Relaxed surfaces of La3MgSb5 (P63/mcm)

Miller indices refer to the conventional cell with roughly a = 9.6 Å, c = 6.3 Å. A slab's termination, or an adsorbate's site, needn't be the most stable one. Unless it was free, the lattice is the bulk crystal's, which may come from another functional.

A (10-10) slab (12 La, 4 Mg and 20 Sb atoms), relaxed in r2SCAN:
36
Lattice="6.3803 0 0 0 9.6705 0 0 0 30.3801" pbc="T T F"
La 4.785 2.038 8.097
Sb 0 4.835 8.058
Sb 3.19 4.835 8.058
La 1.595 7.633 8.097
Sb 1.595 1.269 8.596
Sb 4.785 8.402 8.596
Mg 0 0 10.906
Mg 3.19 0 10.906
La 1.595 3.651 10.902
La 4.785 6.02 10.902
Sb 4.785 2.522 11.154
Sb 1.595 7.148 11.154
Sb 1.595 1.27 13.178
Sb 4.785 8.401 13.178
Sb 0 4.835 13.704
Sb 3.19 4.835 13.704
La 4.785 1.794 14.283
La 1.595 7.877 14.283
La 1.595 3.042 16.097
La 4.785 6.629 16.097
Sb 0 0 16.676
Sb 3.19 0 16.676
Sb 4.785 3.565 17.202
Sb 1.595 6.105 17.202
Sb 1.595 2.313 19.226
Sb 4.785 7.358 19.226
La 4.785 1.185 19.478
Mg 0 4.835 19.474
Mg 3.19 4.835 19.474
La 1.595 8.486 19.478
Sb 4.785 3.566 21.784
Sb 1.595 6.104 21.784
Sb 0 0 22.322
Sb 3.19 0 22.322
La 1.595 2.797 22.283
La 4.785 6.873 22.283

A (0001) slab (24 La, 8 Mg and 40 Sb atoms), relaxed in r2SCAN:
72
Lattice="9.6705 0 0 0 16.7499 0 0 0 28.4006" pbc="T T F"
Sb 4.511 3.631 8.031
Sb 9.058 10.484 8.029
Mg 9.664 16.723 8
Sb 8.317 2.211 8.987
Sb 8.328 14.497 9.039
Sb 2.596 16.687 9.028
Sb 3.599 6.053 9.198
Sb 7.502 8.424 9.212
Sb 3.435 10.652 9.246
La 6.034 16.724 9.542
La 1.692 3.045 9.601
La 6.85 5.276 9.555
La 1.264 8.272 9.569
La 6.426 11.639 9.586
La 1.765 13.612 9.565
Sb 4.848 2.803 10.8
Mg 4.868 8.509 10.77
Sb 9.597 11.131 10.797
Mg 9.609 16.719 10.993
Sb 0.063 5.532 11.19
Sb 4.774 14.064 11.175
Sb 6.2 6.26 12.539
La 3.563 0.113 12.628
Sb 1.146 2.186 12.634
La 7.739 3.086 12.636
La 3.163 5.163 12.613
Sb 2.376 8.3 12.579
La 8.52 8.483 12.633
Sb 6.085 10.623 12.619
La 2.937 11.459 12.625
La 7.901 13.559 12.608
Sb 1.272 14.567 12.591
Sb 7.083 16.696 12.583
Sb 0.027 5.58 14.045
Sb 4.815 13.954 14.035
Mg 4.892 8.392 14.152
Mg 9.614 16.733 14.249
Sb 4.809 2.795 14.356
Sb 0.02 11.171 14.365
Sb 2.459 0.075 15.822
La 1.672 3.212 15.788
La 6.767 5.289 15.764
Sb 3.689 6.189 15.767
La 1.272 8.262 15.773
Sb 7.423 8.429 15.818
Sb 3.563 10.558 15.809
La 6.605 11.566 15.792
La 1.898 13.666 15.775
Sb 8.421 14.502 15.782
La 5.986 16.641 15.768
Sb 8.306 2.115 15.861
Sb 4.773 2.843 17.211
Sb 0.061 11.061 17.226
Mg 4.897 8.405 17.407
Sb 9.658 5.572 17.601
Sb 4.909 13.994 17.604
Mg 9.638 16.616 17.631
La 3.571 0.103 18.832
La 7.656 3.099 18.846
La 3.143 5.33 18.8
La 3.07 11.513 18.835
La 8.08 13.486 18.814
La 8.472 8.401 18.859
Sb 1.236 2.322 19.203
Sb 1.4 14.473 19.154
Sb 7.004 16.701 19.189
Sb 6.189 6.164 19.413
Sb 2.239 8.438 19.372
Sb 6.178 10.628 19.362
Sb 0.324 4.744 20.37
Mg 4.842 8.402 20.4
Sb 5.448 14.64 20.372

A (11-22) slab (24 La, 8 Mg and 40 Sb atoms), relaxed in r2SCAN:
72
Lattice="11.5857 0 0 0 16.7499 0 0 0 25.0132" pbc="T T F"
Sb 7.033 2.636 7.799
Sb 7.033 14.114 7.799
Sb 11.001 8.375 8.007
Sb 4.977 8.375 8.162
La 0.474 0 8.257
La 11.474 5.24 8.329
La 11.474 11.51 8.329
Sb 8.16 5.44 8.441
Sb 8.16 11.31 8.441
Sb 2.461 2.714 8.468
Sb 2.461 14.036 8.468
Mg 2.16 8.375 8.63
Mg 8.047 0 8.7
Sb 9.823 2.264 8.666
Sb 9.823 14.485 8.666
La 4.792 5.238 8.942
La 4.792 11.512 8.942
La 4.466 0 9.234
La 7.802 8.375 10.148
Sb 2.073 6.114 10.498
Sb 2.073 10.636 10.498
Sb 9.693 5.562 10.914
Sb 9.693 11.188 10.914
Sb 3.905 2.703 10.981
Mg 4.073 8.375 11.045
Sb 3.905 14.047 10.981
La 7.374 3.119 11.055
La 7.374 13.631 11.055
Sb 1.166 0 11.205
Mg 9.798 0 11.264
Sb 6.846 0 11.362
La 0.586 3.182 11.599
La 0.586 13.568 11.599
La 0.102 8.375 11.747
Sb 6.003 6.199 11.766
Sb 6.003 10.551 11.766
Sb 9.618 2.176 13.247
Sb 9.618 14.574 13.247
La 3.934 0 13.266
La 3.45 5.193 13.414
La 3.45 11.557 13.414
Mg 5.824 8.375 13.749
Sb 8.776 8.375 13.651
Sb 2.87 8.375 13.808
Mg 11.549 0 13.969
La 8.248 5.256 13.958
Sb 0.131 5.672 14.032
Sb 0.131 11.078 14.032
La 8.248 11.494 13.958
Sb 5.929 2.813 14.099
Sb 5.929 13.937 14.099
Sb 1.963 2.261 14.515
Sb 1.963 14.489 14.515
La 7.82 0 14.865
La 11.155 8.375 15.779
La 10.83 3.137 16.071
La 10.83 13.613 16.071
Sb 5.799 6.11 16.348
Mg 7.575 8.375 16.314
Sb 5.799 10.639 16.348
Mg 1.876 0 16.383
Sb 1.575 5.661 16.546
Sb 1.575 11.089 16.546
Sb 7.461 2.935 16.572
Sb 7.461 13.815 16.572
La 4.148 3.135 16.684
La 4.148 13.615 16.684
La 3.562 8.375 16.756
Sb 10.645 0 16.851
Sb 4.62 0 17.006
Sb 8.588 5.739 17.214
Sb 8.588 11.011 17.214

A (11-20) slab (18 La, 6 Mg and 30 Sb atoms), relaxed in r2SCAN:
54
Lattice="6.3803 0 0 0 16.7499 0 0 0 30.3877" pbc="T T F"
Sb 4.785 0 7.944
Sb 1.595 1.582 8.652
Sb 1.595 15.168 8.652
La 4.785 3.049 8.825
La 4.785 13.701 8.825
La 4.785 8.375 9.551
Sb 0.159 5.65 10.005
Sb 3.032 5.65 10.005
Sb 0.159 11.1 10.005
Sb 3.032 11.1 10.005
Mg 3.221 0 10.589
Mg 6.35 0 10.589
La 1.595 8.375 11.699
Sb 4.785 2.212 11.764
Sb 4.785 14.538 11.764
La 1.595 3.169 12.043
La 1.595 13.581 12.043
Sb 4.785 8.375 12.676
Sb 1.595 0 13.005
La 4.785 5.256 13.164
La 4.785 11.494 13.164
Sb 1.595 6.095 14.016
Sb 1.595 10.654 14.016
La 4.785 0 14.119
Sb 0 2.989 15.194
Sb 3.19 2.989 15.194
Mg 0 8.375 15.194
Mg 3.19 8.375 15.194
Sb 0 13.761 15.194
Sb 3.19 13.761 15.194
La 1.595 0 16.268
Sb 4.785 6.095 16.372
Sb 4.785 10.654 16.372
La 1.595 5.256 17.224
La 1.595 11.494 17.224
Sb 4.785 0 17.383
Sb 1.595 8.375 17.712
La 4.785 3.169 18.345
La 4.785 13.581 18.345
Sb 1.595 2.212 18.624
Sb 1.595 14.538 18.624
La 4.785 8.375 18.689
Mg 0.031 0 19.799
Mg 3.16 0 19.799
Sb 3.349 5.65 20.383
Sb 6.222 5.65 20.383
Sb 3.349 11.1 20.383
Sb 6.222 11.1 20.383
La 1.595 8.375 20.836
La 1.595 3.049 21.563
La 1.595 13.701 21.563
Sb 4.785 1.582 21.736
Sb 4.785 15.168 21.736
Sb 1.595 0 22.443
